Relaxed structures from a DFT study of these cases:
- tricarbonyl(trimethylenemethane)ruthenium adsorbed on a full inhibitor layer of ethanol (bound by EtOH + OH* → C2H5O* + H2O; 5.4 per nm²) on amorphous Al2O3 with 7.2 OH per nm²
- the reaction [C2H5O]* + Ru(tmm)(CO)3 → [C2H5O]Ru(tmm)(CO)2* + CO (Ru(tmm)(CO)3 = tricarbonyl(trimethylenemethane)ruthenium) at a full inhibitor layer of ethanol (bound by EtOH + OH* → C2H5O* + H2O; 5.4 per nm²) on amorphous Al2O3 with 7.2 OH per nm²
- the reaction O-H* + Ru(tmm)(CO)3 → O-Ru(CO)3(tmm·H)* (Ru(tmm)(CO)3 = tricarbonyl(trimethylenemethane)ruthenium) at a full inhibitor layer of ethanol (bound by EtOH + OH* → C2H5O* + H2O; 5.4 per nm²) on amorphous Al2O3 with 7.2 OH per nm²
- the reaction Ru(tmm)(CO)3 → Ru(tmm)(CO)2* + CO (Ru(tmm)(CO)3 = tricarbonyl(trimethylenemethane)ruthenium) at a full inhibitor layer of ethanol (bound by EtOH + OH* → C2H5O* + H2O; 5.4 per nm²) on amorphous Al2O3 with 7.2 OH per nm²
- tricarbonyl(trimethylenemethane)ruthenium adsorbed on a full inhibitor layer of ethanol (bound by EtOH + OH* → C2H5O* + H2O; 5.4 per nm²), less one molecule per cell, on amorphous Al2O3 with 7.2 OH per nm²
- the reaction [C2H5O]* + Ru(tmm)(CO)3 → [C2H5O]Ru(tmm)(CO)2* + CO (Ru(tmm)(CO)3 = tricarbonyl(trimethylenemethane)ruthenium) at a full inhibitor layer of ethanol (bound by EtOH + OH* → C2H5O* + H2O; 5.4 per nm²), less one molecule per cell, on amorphous Al2O3 with 7.2 OH per nm²
- the reaction O-H* + Ru(tmm)(CO)3 → O-Ru(CO)3(tmm·H)* (Ru(tmm)(CO)3 = tricarbonyl(trimethylenemethane)ruthenium) at a full inhibitor layer of ethanol (bound by EtOH + OH* → C2H5O* + H2O; 5.4 per nm²), less one molecule per cell, on amorphous Al2O3 with 7.2 OH per nm²
- the reaction Ru(tmm)(CO)3 → Ru(tmm)(CO)2* + CO (Ru(tmm)(CO)3 = tricarbonyl(trimethylenemethane)ruthenium) at a full inhibitor layer of ethanol (bound by EtOH + OH* → C2H5O* + H2O; 5.4 per nm²), less one molecule per cell, on amorphous Al2O3 with 7.2 OH per nm²

They can include metastable forms and reference structures, such as a clean host or a free molecule. Learned potentials proposed many of the starting structures, and made any amorphous part.

A slab (Al36C18H44O63Ru), relaxed in r2SCAN+rVV10 with the first 52 atoms held:
162
Lattice="10.3634 0 0 -0.0736 10.699 0 0 0 32.5" pbc="T T F"
H 0.559 4.656 6
H 9.607 0.713 6.199
H 5.632 10.403 6.731
O 0.467 5.129 6.829
O 9.748 10.666 6.761
H 9.216 6.821 7.071
O 5.081 10.394 7.52
H 5.85 3.325 7.611
H 1.074 0.032 7.696
O 8.667 6.339 7.703
O 9.895 2.857 7.856
O 7.309 9.059 7.923
O 7.394 1.112 8.008
O 5.21 2.731 8.013
O 2.407 3.369 8.13
Al 9.449 4.684 8.081
Al 1.776 5.05 8.104
O 2.843 6.349 8.106
Al 8.641 10.293 8.097
O 1.708 0.529 8.281
Al 1.059 2.227 8.485
Al 5.694 1.061 8.626
O 7.882 4.029 8.639
O 9.609 8.793 8.656
Al 8.473 2.212 8.85
Al 5.698 9.097 8.78
Al 8.071 7.672 8.858
O 3.776 9.044 9.201
Al 3.864 3.176 9.336
O 0.419 4.942 9.326
O 9.387 0.712 9.424
Al 3.141 7.388 9.432
O 4.031 1.361 9.509
O 6.329 7.542 9.528
Al 2.936 10.63 9.5
O 5.972 10.427 9.972
Al 6.879 4.149 10.114
O 0.801 2.328 10.245
O 5.134 4.168 10.174
Al 10.305 8.272 10.16
O 1.593 7.613 10.329
O 9.011 7.104 10.36
O 7.605 2.534 10.503
O 2.728 4.054 10.619
Al 0.226 0.58 10.739
O 4.096 6.629 10.674
Al 0.954 4.024 10.781
O 1.936 10.629 10.955
O 7.274 5.504 11.122
Al 5.875 6.843 11.183
O 9.971 9.604 11.252
Al 4.009 4.947 11.604
Al 5.868 10.112 11.642
Al 8.897 5.927 11.698
O 10.088 4.577 11.963
Al 8.001 1.816 12.101
Al 1.999 7.295 12.087
O 9.722 1.313 12.198
O 6.367 8.455 12.211
O 4.381 10.536 12.539
O 6.86 0.541 12.596
O 2.485 5.654 12.565
O 5.229 5.961 12.616
O 0.295 7.445 12.668
Al 2.54 10.416 12.684
O 4.464 3.576 12.787
Al 10.115 9.156 12.901
O 2.73 8.553 13.096
O 7.554 3.122 13.155
O 2.306 1.465 13.311
O 8.644 5.945 13.502
O 0.892 10.273 13.523
Al 0.378 1.27 13.727
Al 3.511 2.546 13.829
Al 5.979 3.351 13.787
Al 9.754 4.385 13.851
Al 7.097 8.534 13.898
O 8.841 8.61 13.944
Al 5.43 0.225 14.038
O 0.2 2.922 14.339
Al 2.28 5.41 14.283
Al 5.121 6.184 14.311
Al 9.953 7.088 14.446
O 5.065 1.892 14.503
O 0.598 5.577 14.588
O 6.491 7.156 14.781
O 6.693 10.012 14.838
O 9.429 0.879 14.937
O 2.919 3.865 14.921
O 6.003 4.738 14.914
O 3.477 6.625 14.871
Al 7.629 5.623 15.041
Al 2.818 8.367 14.992
O 3.977 9.858 14.993
O 0.94 8.142 15.207
O 8.629 4.169 15.34
Al 9.276 2.543 15.749
H 0.565 8.768 15.846
Al 8.103 10.683 15.774
O 8.833 6.744 15.875
H 4.088 10.038 15.945
O 1.808 0.776 16.328
C 2.499 3.736 16.326
O 7.698 1.634 16.384
H 1.619 3.1 16.354
H 2.197 4.735 16.648
H 3.926 2.236 16.868
H 6.547 3.233 16.885
O 2.92 8.391 16.88
O 8.855 9.559 16.854
H 1.961 6.568 16.973
H 5.773 1.673 17.065
H 4.487 3.885 17.136
C 2.436 0.332 17.186
C 6.707 2.206 17.227
C 3.62 3.23 17.179
H 4.38 6.053 17.154
C 9.224 6.526 17.224
O 10.157 2.59 17.251
H 9.904 5.672 17.261
C 2.605 7.203 17.592
H 9.748 7.416 17.574
O 6.247 9.975 17.63
H 7.46 5.376 17.715
C 5.114 10.046 17.847
H 9.739 0.363 18.047
C 3.858 6.463 18.018
H 7.31 7.136 17.978
H 0.192 9.553 18.006
C 9.537 9.971 18.023
C 7.984 6.28 18.056
H 3.276 3.158 18.214
H 0.765 4.165 18.159
C 10.339 3.414 18.348
Ru 3.355 10.012 18.429
H 4.536 7.146 18.528
H 2.003 7.465 18.47
H 9.437 4.001 18.58
C 7.064 2.194 18.697
H 3.617 5.643 18.699
H 7.944 2.8 18.898
H 7.258 1.181 19.049
H 8.232 6.121 19.107
H 1.263 2.016 19.33
H 6.228 2.604 19.27
C 8.85 9.506 19.301
H 7.804 9.809 19.311
H 8.879 8.421 19.399
C 0.378 2.608 19.57
H 9.947 1.917 19.861
C 1.776 9.824 20.03
C 3.745 0.605 20.146
H 1.334 8.838 20.119
H 1.087 10.656 20.058
H 3.105 1.478 20.186
H 9.338 9.936 20.178
C 3.997 8.925 20.296
H 4.789 0.784 20.376
H 0.606 3.258 20.419
H 3.594 7.923 20.382
C 3.111 10.025 20.486
H 5.043 9.04 20.555

A slab (Al36C17H40O64Ru), relaxed in r2SCAN+rVV10 with the first 52 atoms held:
158
Lattice="10.3634 0 0 -0.0736 10.699 0 0 0 32.5" pbc="T T F"
H 0.559 4.656 6
H 9.607 0.713 6.199
H 5.632 10.403 6.731
O 0.467 5.129 6.829
O 9.748 10.666 6.761
H 9.216 6.821 7.071
O 5.081 10.394 7.52
H 5.85 3.325 7.611
H 1.074 0.032 7.696
O 8.667 6.339 7.703
O 9.895 2.857 7.856
O 7.309 9.059 7.923
O 7.394 1.112 8.008
O 5.21 2.731 8.013
O 2.407 3.369 8.13
Al 9.449 4.684 8.081
Al 1.776 5.05 8.104
O 2.843 6.349 8.106
Al 8.641 10.293 8.097
O 1.708 0.529 8.281
Al 1.059 2.227 8.485
Al 5.694 1.061 8.626
O 7.882 4.029 8.639
O 9.609 8.793 8.656
Al 8.473 2.212 8.85
Al 5.698 9.097 8.78
Al 8.071 7.672 8.858
O 3.776 9.044 9.201
Al 3.864 3.176 9.336
O 0.419 4.942 9.326
O 9.387 0.712 9.424
Al 3.141 7.388 9.432
O 4.031 1.361 9.509
O 6.329 7.542 9.528
Al 2.936 10.63 9.5
O 5.972 10.427 9.972
Al 6.879 4.149 10.114
O 0.801 2.328 10.245
O 5.134 4.168 10.174
Al 10.305 8.272 10.16
O 1.593 7.613 10.329
O 9.011 7.104 10.36
O 7.605 2.534 10.503
O 2.728 4.054 10.619
Al 0.226 0.58 10.739
O 4.096 6.629 10.674
Al 0.954 4.024 10.781
O 1.936 10.629 10.955
O 7.274 5.504 11.122
Al 5.875 6.843 11.183
O 9.971 9.604 11.252
Al 4.009 4.947 11.604
Al 5.876 10.122 11.639
Al 8.892 5.927 11.714
O 10.078 4.568 11.961
Al 8.012 1.815 12.093
Al 2.009 7.273 12.08
O 9.724 1.294 12.206
O 6.364 8.456 12.195
O 4.382 10.569 12.495
O 6.871 0.551 12.591
O 2.491 5.64 12.589
O 5.229 5.978 12.618
O 4.513 3.578 12.748
O 0.306 7.438 12.68
Al 2.551 10.418 12.68
Al 10.121 9.148 12.903
O 2.761 8.545 13.052
O 7.619 3.113 13.183
O 2.295 1.476 13.307
O 8.639 5.936 13.531
O 0.908 10.257 13.526
Al 0.374 1.246 13.728
Al 3.535 2.554 13.759
Al 6.021 3.36 13.782
Al 9.696 4.359 13.855
Al 7.088 8.517 13.867
O 8.835 8.622 13.943
Al 5.392 0.246 14.026
O 0.124 2.878 14.349
Al 2.276 5.405 14.322
Al 5.147 6.168 14.319
Al 9.973 7.047 14.446
O 5.073 1.922 14.482
O 0.583 5.517 14.588
O 6.503 7.167 14.806
O 6.633 9.987 14.802
O 2.892 3.812 14.89
O 6.028 4.731 14.897
O 3.506 6.601 14.886
Al 2.865 8.375 14.919
O 3.913 10.008 14.897
O 9.467 0.797 15.003
Al 7.638 5.654 15.183
O 1.014 8.062 15.171
O 8.629 4.186 15.395
Al 9.227 2.516 15.737
Al 8.035 10.655 15.701
O 8.901 6.812 15.938
H 3.944 10.058 15.871
H 0.836 8.396 16.059
H 2.604 2.226 16.194
C 2.529 3.319 16.223
O 7.589 1.6 16.287
H 8.575 7.668 16.29
H 1.483 3.554 16.396
O 3.05 8.657 16.683
H 4.959 1.133 16.947
O 8.441 9.424 16.868
H 4.493 3.679 17.028
H 0.051 10.027 17.153
O 10.012 2.557 17.303
H 6.515 3.024 17.282
C 3.451 3.903 17.261
H 3.336 4.987 17.322
O 6.754 5.777 17.309
C 6.866 1.999 17.449
H 2.109 7.01 17.52
C 5.708 1.069 17.739
C 2.928 7.728 17.719
C 9.601 9.507 17.685
H 6.051 0.035 17.829
H 0.216 4.503 17.76
H 3.849 7.127 17.806
H 9.941 8.483 17.898
H 3.202 3.477 18.236
C 9.986 3.663 18.164
H 7.561 2.02 18.297
H 8.964 4.064 18.274
C 6.841 6.06 18.421
H 5.227 1.34 18.682
H 9.165 0.584 18.771
C 2.663 8.431 19.037
H 1.727 8.989 18.991
C 9.323 10.238 18.982
H 3.467 9.137 19.253
H 1.158 2.854 19.443
C 0.156 3.281 19.533
H 8.483 9.777 19.506
H 10.197 10.217 19.637
H 2.592 7.713 19.859
H 9.883 2.525 20
H 4.612 4.74 20.032
H 6.765 3.534 20.09
H 0.207 4.152 20.192
Ru 6.935 6.374 20.277
C 8.811 6.782 20.323
C 6.303 8.187 20.284
O 5.906 9.258 20.329
O 9.934 6.993 20.366
C 4.991 5.396 20.808
C 7.095 4.218 20.863
H 8.031 3.969 21.347
H 4.271 6.07 21.254
C 6.117 4.974 21.581
C 6.647 5.964 22.467
H 7.568 5.751 22.995
H 5.963 6.647 22.954

A slab (Al36C17H40O64Ru), relaxed in r2SCAN+rVV10 with the first 52 atoms held:
158
Lattice="10.3634 0 0 -0.0736 10.699 0 0 0 32.5" pbc="T T F"
H 0.559 4.656 6
H 9.607 0.713 6.199
H 5.632 10.403 6.731
O 0.467 5.129 6.829
O 9.748 10.666 6.761
H 9.216 6.821 7.071
O 5.081 10.394 7.52
H 5.85 3.325 7.611
H 1.074 0.032 7.696
O 8.667 6.339 7.703
O 9.895 2.857 7.856
O 7.309 9.059 7.923
O 7.394 1.112 8.008
O 5.21 2.731 8.013
O 2.407 3.369 8.13
Al 9.449 4.684 8.081
Al 1.776 5.05 8.104
O 2.843 6.349 8.106
Al 8.641 10.293 8.097
O 1.708 0.529 8.281
Al 1.059 2.227 8.485
Al 5.694 1.061 8.626
O 7.882 4.029 8.639
O 9.609 8.793 8.656
Al 8.473 2.212 8.85
Al 5.698 9.097 8.78
Al 8.071 7.672 8.858
O 3.776 9.044 9.201
Al 3.864 3.176 9.336
O 0.419 4.942 9.326
O 9.387 0.712 9.424
Al 3.141 7.388 9.432
O 4.031 1.361 9.509
O 6.329 7.542 9.528
Al 2.936 10.63 9.5
O 5.972 10.427 9.972
Al 6.879 4.149 10.114
O 0.801 2.328 10.245
O 5.134 4.168 10.174
Al 10.305 8.272 10.16
O 1.593 7.613 10.329
O 9.011 7.104 10.36
O 7.605 2.534 10.503
O 2.728 4.054 10.619
Al 0.226 0.58 10.739
O 4.096 6.629 10.674
Al 0.954 4.024 10.781
O 1.936 10.629 10.955
O 7.274 5.504 11.122
Al 5.875 6.843 11.183
O 9.971 9.604 11.252
Al 4.009 4.947 11.604
Al 5.877 10.123 11.639
Al 8.893 5.925 11.713
O 10.077 4.564 11.961
Al 8.013 1.816 12.093
Al 2.01 7.272 12.081
O 9.725 1.294 12.21
O 6.364 8.456 12.195
O 4.381 10.567 12.496
O 6.871 0.554 12.589
O 2.49 5.638 12.589
O 5.229 5.979 12.618
O 4.522 3.576 12.739
O 0.306 7.438 12.68
Al 2.55 10.416 12.681
Al 10.12 9.149 12.903
O 2.759 8.544 13.054
O 7.625 3.116 13.183
O 2.295 1.474 13.302
O 8.637 5.933 13.529
O 0.906 10.256 13.53
Al 0.372 1.245 13.734
Al 3.538 2.553 13.744
Al 6.025 3.362 13.78
Al 9.69 4.351 13.856
Al 7.087 8.517 13.866
O 8.834 8.622 13.942
Al 5.39 0.245 14.025
Al 2.273 5.4 14.322
Al 5.145 6.167 14.32
O 0.124 2.876 14.362
Al 9.974 7.045 14.44
O 5.075 1.923 14.474
O 0.578 5.513 14.585
O 6.502 7.166 14.807
O 6.633 9.988 14.798
O 2.895 3.807 14.875
O 6.029 4.732 14.901
O 3.504 6.597 14.884
Al 2.865 8.372 14.921
O 3.911 10.007 14.9
O 9.467 0.798 15.017
Al 7.639 5.656 15.179
O 1.016 8.055 15.173
O 8.624 4.184 15.399
Al 8.032 10.653 15.704
Al 9.232 2.519 15.756
O 8.901 6.815 15.931
H 3.946 10.058 15.873
H 0.842 8.362 16.071
H 2.669 2.193 16.154
C 2.585 3.285 16.211
O 7.586 1.591 16.31
H 8.57 7.671 16.279
H 1.545 3.505 16.436
O 3.056 8.641 16.687
H 4.913 1.147 16.85
H 4.581 3.67 16.908
O 8.4 9.412 16.873
C 3.552 3.85 17.218
H 0.046 9.842 17.205
O 10.031 2.598 17.313
H 3.411 4.927 17.337
H 6.502 2.965 17.365
H 0.216 5.251 17.378
O 6.794 5.807 17.351
H 2.181 6.916 17.435
C 6.825 1.924 17.47
C 5.637 1.004 17.653
C 2.928 7.687 17.701
C 9.524 9.458 17.739
H 5.881 10.656 17.673
H 3.883 7.151 17.844
H 8.644 3.899 18.148
H 9.746 8.429 18.056
H 3.38 3.37 18.185
H 7.48 1.866 18.347
C 9.671 3.529 18.3
C 0.229 4.738 18.343
C 6.85 6.161 18.445
H 9.294 0.683 18.641
H 5.14 1.211 18.603
H 1.253 4.443 18.583
H 1.548 8.824 18.909
C 9.281 10.337 18.95
C 2.519 8.337 19.01
H 10.262 5.444 19.108
H 9.677 3.03 19.284
H 3.247 9.096 19.3
H 8.353 10.048 19.449
H 10.103 10.245 19.664
H 2.442 7.595 19.809
H 4.636 4.753 19.868
H 6.853 3.701 20.16
C 6.094 8.33 20.196
O 5.673 9.392 20.186
Ru 6.806 6.552 20.295
C 8.62 7.12 20.562
C 4.892 5.447 20.659
O 9.691 7.45 20.786
C 7.057 4.421 20.945
H 4.089 6.079 21.016
H 7.954 4.246 21.525
C 5.964 5.119 21.547
C 6.336 6.162 22.453
H 5.562 6.804 22.853
H 7.212 6.025 23.074

A slab (Al36C17H40O64Ru), relaxed in r2SCAN+rVV10 with the first 52 atoms held:
158
Lattice="10.3634 0 0 -0.0736 10.699 0 0 0 32.5" pbc="T T F"
H 0.559 4.656 6
H 9.607 0.713 6.199
H 5.632 10.403 6.731
O 0.467 5.129 6.829
O 9.748 10.666 6.761
H 9.216 6.821 7.071
O 5.081 10.394 7.52
H 5.85 3.325 7.611
H 1.074 0.032 7.696
O 8.667 6.339 7.703
O 9.895 2.857 7.856
O 7.309 9.059 7.923
O 7.394 1.112 8.008
O 5.21 2.731 8.013
O 2.407 3.369 8.13
Al 9.449 4.684 8.081
Al 1.776 5.05 8.104
O 2.843 6.349 8.106
Al 8.641 10.293 8.097
O 1.708 0.529 8.281
Al 1.059 2.227 8.485
Al 5.694 1.061 8.626
O 7.882 4.029 8.639
O 9.609 8.793 8.656
Al 8.473 2.212 8.85
Al 5.698 9.097 8.78
Al 8.071 7.672 8.858
O 3.776 9.044 9.201
Al 3.864 3.176 9.336
O 0.419 4.942 9.326
O 9.387 0.712 9.424
Al 3.141 7.388 9.432
O 4.031 1.361 9.509
O 6.329 7.542 9.528
Al 2.936 10.63 9.5
O 5.972 10.427 9.972
Al 6.879 4.149 10.114
O 0.801 2.328 10.245
O 5.134 4.168 10.174
Al 10.305 8.272 10.16
O 1.593 7.613 10.329
O 9.011 7.104 10.36
O 7.605 2.534 10.503
O 2.728 4.054 10.619
Al 0.226 0.58 10.739
O 4.096 6.629 10.674
Al 0.954 4.024 10.781
O 1.936 10.629 10.955
O 7.274 5.504 11.122
Al 5.875 6.843 11.183
O 9.971 9.604 11.252
Al 4.009 4.947 11.604
Al 5.877 10.122 11.639
Al 8.892 5.927 11.714
O 10.078 4.568 11.96
Al 8.013 1.815 12.092
Al 2.009 7.272 12.08
O 9.724 1.294 12.206
O 6.365 8.457 12.195
O 4.383 10.569 12.494
O 6.872 0.551 12.591
O 2.492 5.638 12.591
O 5.229 5.979 12.618
O 4.515 3.577 12.746
O 0.306 7.437 12.679
Al 2.552 10.417 12.68
Al 10.123 9.147 12.903
O 2.76 8.545 13.051
O 7.621 3.114 13.183
O 2.296 1.476 13.305
O 8.639 5.936 13.531
O 0.909 10.257 13.526
Al 0.375 1.245 13.728
Al 3.537 2.554 13.755
Al 6.022 3.361 13.78
Al 9.695 4.359 13.854
Al 7.089 8.517 13.867
O 8.835 8.622 13.942
Al 5.394 0.246 14.024
O 0.124 2.879 14.348
Al 2.276 5.403 14.324
Al 5.147 6.169 14.319
Al 9.973 7.047 14.445
O 5.075 1.923 14.48
O 0.583 5.516 14.588
O 6.504 7.167 14.807
O 6.635 9.987 14.802
O 2.895 3.81 14.89
O 6.028 4.732 14.896
O 3.505 6.603 14.888
Al 2.862 8.376 14.918
O 3.916 10.007 14.895
O 9.467 0.797 15.002
Al 7.639 5.655 15.183
O 1.012 8.062 15.168
O 8.629 4.186 15.395
Al 9.226 2.516 15.735
Al 8.035 10.656 15.701
O 8.902 6.813 15.938
H 3.945 10.058 15.869
H 0.831 8.406 16.052
H 2.689 2.212 16.193
C 2.55 3.299 16.22
O 7.59 1.603 16.285
H 8.577 7.67 16.289
H 1.491 3.475 16.386
O 3.04 8.667 16.682
H 4.961 1.131 16.941
O 8.444 9.426 16.87
H 4.485 3.773 17.035
H 0.052 10.043 17.146
O 10.014 2.555 17.299
H 6.503 3.034 17.253
C 3.431 3.933 17.265
H 3.251 5.008 17.33
O 6.767 5.763 17.308
C 6.86 2.015 17.437
H 2.069 7.052 17.545
C 5.706 1.083 17.737
C 2.91 7.749 17.726
C 9.608 9.516 17.681
H 6.055 0.051 17.843
H 0.256 4.489 17.756
H 3.816 7.123 17.803
H 9.957 8.494 17.891
H 3.203 3.49 18.238
C 10.009 3.661 18.16
H 7.553 2.054 18.287
H 8.995 4.082 18.268
C 6.855 6.057 18.417
H 5.22 1.363 18.674
H 9.149 0.583 18.772
C 2.687 8.467 19.043
H 1.769 9.056 19.005
C 9.331 10.242 18.981
H 3.517 9.148 19.244
H 1.161 2.817 19.438
C 0.169 3.266 19.529
H 8.507 9.766 19.515
H 10.213 10.239 19.625
H 2.603 7.757 19.87
H 9.88 2.523 19.993
H 6.744 3.547 20.099
H 4.611 4.788 20.057
H 0.239 4.134 20.19
Ru 6.964 6.385 20.268
C 8.845 6.772 20.293
O 9.97 6.971 20.322
C 6.349 8.203 20.27
O 5.956 9.275 20.313
C 5.009 5.441 20.824
C 7.094 4.229 20.865
H 8.03 3.966 21.342
H 4.307 6.133 21.272
C 6.136 5.005 21.589
C 6.692 5.99 22.463
H 7.614 5.764 22.983
H 6.025 6.688 22.953

A slab (Al36C10H34O61), relaxed in r2SCAN+rVV10 with the first 52 atoms held:
141
Lattice="10.3634 0 0 -0.0736 10.699 0 0 0 27.5" pbc="T T F"
H 0.559 4.656 6
H 9.607 0.713 6.199
H 5.632 10.403 6.731
O 0.467 5.129 6.829
O 9.748 10.666 6.761
H 9.216 6.821 7.071
O 5.081 10.394 7.52
H 5.85 3.325 7.611
H 1.074 0.032 7.696
O 8.667 6.339 7.703
O 9.895 2.857 7.856
O 7.309 9.059 7.923
O 7.394 1.112 8.008
O 5.21 2.731 8.013
O 2.407 3.369 8.13
Al 9.449 4.684 8.081
Al 1.776 5.05 8.104
O 2.843 6.349 8.106
Al 8.641 10.293 8.097
O 1.708 0.529 8.281
Al 1.059 2.227 8.485
Al 5.694 1.061 8.626
O 7.882 4.029 8.639
O 9.609 8.793 8.656
Al 8.473 2.212 8.85
Al 5.698 9.097 8.78
Al 8.071 7.672 8.858
O 3.776 9.044 9.201
Al 3.864 3.176 9.336
O 0.419 4.942 9.326
O 9.387 0.712 9.424
Al 3.141 7.388 9.432
O 4.031 1.361 9.509
O 6.329 7.542 9.528
Al 2.936 10.63 9.5
O 5.972 10.427 9.972
Al 6.879 4.149 10.114
O 0.801 2.328 10.245
O 5.134 4.168 10.174
Al 10.305 8.272 10.16
O 1.593 7.613 10.329
O 9.011 7.104 10.36
O 7.605 2.534 10.503
O 2.728 4.054 10.619
Al 0.226 0.58 10.739
O 4.096 6.629 10.674
Al 0.954 4.024 10.781
O 1.936 10.629 10.955
O 7.274 5.504 11.122
Al 5.875 6.843 11.183
O 9.971 9.604 11.252
Al 4.009 4.947 11.604
Al 5.875 10.121 11.637
Al 8.896 5.927 11.705
O 10.084 4.571 11.961
Al 8.003 1.818 12.095
Al 2.002 7.27 12.084
O 9.718 1.298 12.2
O 6.362 8.455 12.192
O 4.379 10.569 12.483
O 6.868 0.549 12.591
O 2.491 5.638 12.598
O 5.23 5.978 12.625
O 0.3 7.436 12.681
Al 2.551 10.419 12.683
O 4.505 3.587 12.758
Al 10.118 9.146 12.903
O 2.751 8.544 13.054
O 7.59 3.119 13.174
O 2.289 1.479 13.296
O 8.643 5.939 13.515
O 0.903 10.258 13.526
Al 0.368 1.246 13.719
Al 3.521 2.559 13.759
Al 6.005 3.365 13.798
Al 9.725 4.366 13.85
Al 7.08 8.524 13.865
O 8.828 8.615 13.941
Al 5.381 0.252 14.017
O 0.133 2.88 14.34
Al 2.275 5.407 14.334
Al 5.131 6.179 14.327
O 5.061 1.926 14.481
Al 9.961 7.059 14.463
O 0.581 5.534 14.595
O 6.501 7.164 14.798
O 6.616 9.987 14.796
O 2.892 3.814 14.9
O 6.024 4.744 14.929
O 3.493 6.617 14.897
Al 2.843 8.39 14.922
O 3.888 10.033 14.871
O 9.441 0.803 14.973
Al 7.65 5.65 15.094
O 0.985 8.081 15.182
O 8.629 4.186 15.363
Al 9.212 2.513 15.715
Al 8.015 10.668 15.693
H 3.889 10.098 15.846
O 8.851 6.787 15.944
H 0.779 8.513 16.02
C 2.583 3.291 16.24
O 7.567 1.618 16.256
H 2.913 2.246 16.252
H 8.526 7.641 16.305
H 1.504 3.292 16.365
O 3.028 8.728 16.667
O 8.427 9.426 16.839
H 4.967 1.064 16.941
H 4.381 4.1 17.108
H 6.42 3.05 17.157
O 10.012 2.519 17.267
C 3.305 4.093 17.289
H 2.948 5.125 17.306
C 6.821 2.059 17.392
H 10.283 10.221 17.356
C 5.707 1.098 17.742
H 1.892 7.31 17.664
H 0.328 4.415 17.764
C 2.815 7.908 17.779
C 9.509 9.545 17.753
H 6.095 0.09 17.912
H 3.64 7.186 17.883
H 9.961 8.55 17.881
C 10.04 3.61 18.149
H 7.514 2.169 18.234
H 9.045 4.073 18.25
H 3.112 3.659 18.272
H 5.202 1.422 18.654
H 8.723 0.374 18.995
C 2.72 8.747 19.04
H 1.908 9.472 18.954
C 9.039 10.058 19.099
H 3.65 9.299 19.19
H 1.149 2.69 19.425
C 0.169 3.166 19.514
H 8.254 9.413 19.496
H 9.865 10.087 19.814
H 9.849 2.432 19.946
H 2.54 8.123 19.918
H 0.25 4.012 20.201
